Relaxed structures: P42/mnm MgF2(110) on R-3 MgPdF6(21-3-2)

3 cells of MgF2(110) on 1 of MgPdF6(21-3-2), with [1-1-1] along [2-201]; the film is strained by +4.8% and −3.6% in the plane and −0.8% along its normal. The learned potential PET-MAD placed the film on the substrate, for up to three pairs of terminations. DFT then relaxed up to 6 Å on each side of the interface, with the rest of the substrate held and the rest of the film rigid, and the same atoms of each slab alone.

The interface (144 F, 48 Mg and 12 Pd atoms), relaxed in r2SCAN+rVV10:
204
Lattice="7.1966 0 0 2.6454 8.2706 0 0 0 53.76" pbc="T T F"
F 7.378 1.141 7.325
F 7.102 3.781 7.421
F 2.265 2.685 8.086
Pd 7.606 2.462 8.619
F 3.604 0.329 8.878
Mg 3.844 2.186 9.043
F 6.572 5.988 9.036
F 5.742 2.277 9.132
F 8.674 7.591 9.549
F 1.011 1.056 9.873
F 7.861 3.783 10.042
Pd 6.885 7.379 10.23
Mg 3.215 7.534 10.424
F 2.983 5.578 10.574
F 3.218 2.883 10.665
F 5.091 7.214 10.884
F 5.356 4.418 11.129
F 4.504 0.627 11.472
F 7.536 6.176 11.554
Mg 7.207 4.249 11.836
Pd 3.6 4.303 11.89
F 6.837 2.338 12.181
F 2.567 7.918 12.185
F 1.838 4.128 12.612
F 2.071 1.231 12.686
F 4.243 2.993 13.123
F 3.957 5.709 13.121
Mg 3.925 1.037 13.369
Pd 7.508 1.049 13.43
F 6.546 4.705 13.683
F 6.219 7.405 13.743
F 5.746 0.843 14.124
F 8.647 6.293 14.259
F 3.623 8.002 14.64
F 7.847 2.432 14.7
Mg 3.281 6.087 14.966
Pd 6.879 6.087 14.966
F 3.265 1.472 15.231
F 2.938 4.172 15.291
F 5.111 5.881 15.672
F 5.366 3.061 15.808
F 7.54 4.77 16.189
F 7.212 7.47 16.249
Pd 3.598 2.855 16.514
Mg 7.197 2.855 16.514
F 6.854 0.94 16.839
F 2.63 6.51 16.779
F 1.83 2.649 17.22
F 4.731 8.099 17.356
F 4.259 1.537 17.737
F 3.931 4.237 17.797
Pd 2.963 7.893 18.062
Mg 6.561 7.893 18.062
F 6.546 3.278 18.327
F 6.219 5.978 18.387
F 8.392 7.687 18.768
F 8.647 4.866 18.904
F 0.651 1.004 19.345
F 3.623 6.575 19.285
Mg 3.281 4.66 19.61
Pd 6.879 4.66 19.61
F 3.265 0.045 19.876
F 2.938 2.745 19.936
F 5.111 4.454 20.317
F 5.367 1.633 20.452
F 7.54 3.342 20.833
F 7.214 6.038 20.892
Pd 3.604 1.427 21.144
Mg 7.185 1.433 21.211
F 2.642 5.074 21.458
F 9.502 7.764 21.501
F 1.845 1.24 21.873
F 4.703 6.672 22.043
F 4.263 0.12 22.371
F 3.97 2.825 22.39
Pd 2.935 6.458 22.744
Mg 6.551 6.464 22.701
F 6.574 1.885 23.034
F 6.22 4.562 23.081
F 8.374 6.271 23.449
F 1.469 3.504 23.708
F 3.557 5.16 24.017
F 3.19 7.832 24.046
Mg 3.336 3.202 24.163
Pd 6.876 3.3 24.359
F 2.831 1.338 24.544
F 6 6.887 24.516
F 5.074 3.111 25.006
F 5.261 0.375 25.246
F 7.546 2.023 25.625
F 7.218 4.617 25.636
Pd 3.455 0.022 25.803
Mg 7.092 0.162 25.817
F 4.339 7.879 26.342
F 6.8 7.014 27.03
F 3.333 1.441 27.073
F 3.93 5.474 27.716
F 9.47 8.194 27.685
F 5.564 2.675 27.782
F 0.871 2.14 28.842
Mg 4.766 4.106 28.817
F 6.537 4.911 28.911
Mg 3.259 6.813 28.941
Mg 2.756 1.361 29.041
Mg 6.264 1.379 29.011
F 2.982 3.311 28.982
F 8.686 5.996 28.965
Mg 6.824 6.849 29.038
F 4.98 7.721 28.973
Mg 8.335 4.078 29.095
F 4.56 0.49 29.195
F 9.729 8.235 30.235
F 5.551 2.77 30.291
F 4.043 5.475 30.26
F 2.651 1.351 30.986
F 8.328 4.066 31.004
F 6.814 6.801 30.988
F 5.176 0.762 32.222
Mg 5.51 2.715 32.236
F 3.65 3.527 32.25
Mg 4.01 5.464 32.22
F 2.139 6.277 32.219
F 4.338 7.411 32.25
Mg 6.079 8.221 32.241
Mg 9.683 8.219 32.219
F 7.371 1.888 32.251
Mg 1.915 2.704 32.279
F 5.856 4.65 32.289
Mg 7.591 5.464 32.275
F 2.677 1.33 33.517
F 8.357 4.087 33.517
F 6.84 6.844 33.517
F 5.519 2.711 34.209
F 4.002 5.468 34.209
F 9.682 8.225 34.209
F 4.537 0.511 35.47
Mg 2.677 1.332 35.471
Mg 6.276 1.331 35.471
F 0.819 2.151 35.474
F 3.02 3.268 35.47
Mg 4.759 4.088 35.471
Mg 8.357 4.088 35.471
F 6.498 4.908 35.474
F 8.7 6.025 35.47
Mg 3.242 6.845 35.471
Mg 6.84 6.845 35.471
F 4.981 7.665 35.474
F 5.517 2.708 36.733
F 4 5.465 36.733
F 9.679 8.222 36.733
F 2.68 1.333 37.426
F 8.359 4.089 37.426
F 6.842 6.846 37.426
F 5.175 0.773 38.69
F 7.377 1.89 38.686
Mg 1.919 2.71 38.687
Mg 5.517 2.71 38.688
F 3.658 3.53 38.69
F 5.86 4.646 38.686
Mg 4 5.467 38.688
Mg 7.599 5.467 38.687
F 2.141 6.287 38.69
F 4.343 7.403 38.686
Mg 6.082 8.223 38.687
Mg 9.68 8.224 38.688
F 2.677 1.33 39.949
F 8.357 4.087 39.949
F 6.84 6.844 39.949
F 5.519 2.711 40.642
F 4.002 5.468 40.642
F 9.682 8.225 40.642
F 4.541 0.516 41.912
Mg 6.276 1.331 41.868
F 0.815 2.143 41.911
F 3.024 3.273 41.912
Mg 4.759 4.088 41.868
F 6.494 4.9 41.911
F 8.704 6.03 41.912
Mg 3.242 6.845 41.868
F 4.977 7.657 41.911
Mg 2.677 1.33 41.955
Mg 8.356 4.087 41.955
Mg 6.839 6.844 41.955
F 5.521 2.711 43.151
F 4.004 5.468 43.151
F 9.684 8.225 43.151
F 2.676 1.33 43.915
F 8.356 4.087 43.915
F 6.839 6.844 43.915
Mg 5.517 2.71 45.05
Mg 3.999 5.467 45.05
Mg 9.679 8.224 45.05
F 5.216 0.793 45.253
F 7.336 1.871 45.269
Mg 1.919 2.712 45.332
F 3.699 3.55 45.253
F 5.819 4.628 45.269
Mg 7.599 5.468 45.332
F 2.182 6.306 45.253
F 4.302 7.385 45.269
Mg 6.082 8.225 45.332
F 2.685 1.336 46.446
F 8.364 4.092 46.446
F 6.847 6.849 46.446

The strained slab of P42/mnm MgF2(110) alone (72 F and 36 Mg atoms), relaxed in r2SCAN+rVV10:
108
Lattice="7.1966 0 0 2.6454 8.2706 0 0 0 32" pbc="T T F"
F 5.559 2.731 6.635
F 4.041 5.487 6.635
F 9.721 8.244 6.635
Mg 6.273 1.329 7.732
Mg 4.757 4.086 7.732
Mg 3.239 6.843 7.732
F 4.489 0.49 7.765
F 2.973 3.246 7.765
F 8.652 6.003 7.764
F 0.85 2.168 7.878
F 6.53 4.926 7.878
F 5.013 7.682 7.878
Mg 2.673 1.332 8.019
Mg 8.352 4.088 8.019
Mg 6.836 6.846 8.019
F 5.476 2.69 9.161
F 3.958 5.447 9.161
F 9.639 8.204 9.161
F 2.698 1.347 9.924
F 8.377 4.104 9.924
F 6.861 6.861 9.924
F 7.379 1.901 11.144
Mg 5.511 2.713 11.12
F 5.862 4.658 11.144
Mg 3.994 5.47 11.12
F 4.345 7.415 11.144
Mg 9.674 8.226 11.12
F 5.173 0.772 11.18
Mg 1.92 2.715 11.206
F 3.655 3.528 11.18
Mg 7.599 5.472 11.206
F 2.138 6.285 11.18
Mg 6.082 8.229 11.206
F 2.672 1.333 12.434
F 8.352 4.09 12.434
F 6.835 6.847 12.434
F 5.515 2.714 13.127
F 3.998 5.471 13.127
F 9.677 8.228 13.127
F 4.533 0.514 14.387
Mg 2.673 1.335 14.389
Mg 6.272 1.334 14.389
F 0.814 2.154 14.391
F 3.016 3.271 14.387
Mg 4.755 4.091 14.389
Mg 8.352 4.091 14.389
F 6.494 4.911 14.391
F 8.695 6.028 14.387
Mg 3.237 6.848 14.389
Mg 6.835 6.848 14.389
F 4.976 7.668 14.391
F 5.512 2.711 15.651
F 3.995 5.468 15.651
F 9.675 8.225 15.651
F 2.675 1.335 16.343
F 8.354 4.092 16.343
F 6.837 6.849 16.343
F 5.171 0.776 17.607
F 7.373 1.893 17.603
Mg 1.915 2.713 17.605
Mg 5.513 2.713 17.605
F 3.654 3.533 17.607
F 5.856 4.649 17.603
Mg 3.995 5.47 17.605
Mg 7.594 5.47 17.605
F 2.137 6.29 17.607
F 4.338 7.406 17.603
Mg 6.077 8.226 17.605
Mg 9.675 8.227 17.605
F 2.672 1.333 18.867
F 8.352 4.09 18.867
F 6.835 6.847 18.867
F 5.515 2.714 19.559
F 3.998 5.471 19.559
F 9.677 8.228 19.559
F 4.536 0.519 20.829
Mg 6.271 1.334 20.785
F 0.81 2.146 20.829
F 3.019 3.276 20.829
Mg 4.754 4.091 20.785
F 6.49 4.903 20.829
F 8.699 6.033 20.829
Mg 3.237 6.848 20.785
F 4.973 7.66 20.829
Mg 2.672 1.333 20.872
Mg 8.352 4.09 20.872
Mg 6.835 6.847 20.872
F 5.517 2.714 22.068
F 3.999 5.471 22.068
F 9.679 8.228 22.068
F 2.672 1.333 22.833
F 8.351 4.09 22.833
F 6.834 6.847 22.833
Mg 5.512 2.713 23.968
Mg 3.995 5.47 23.968
Mg 9.675 8.227 23.968
F 5.212 0.796 24.17
F 7.332 1.874 24.187
Mg 1.915 2.715 24.25
F 3.695 3.553 24.17
F 5.815 4.631 24.187
Mg 7.594 5.471 24.25
F 2.178 6.309 24.17
F 4.298 7.388 24.187
Mg 6.077 8.228 24.25
F 2.68 1.339 25.364
F 8.36 4.095 25.364
F 6.843 6.852 25.364
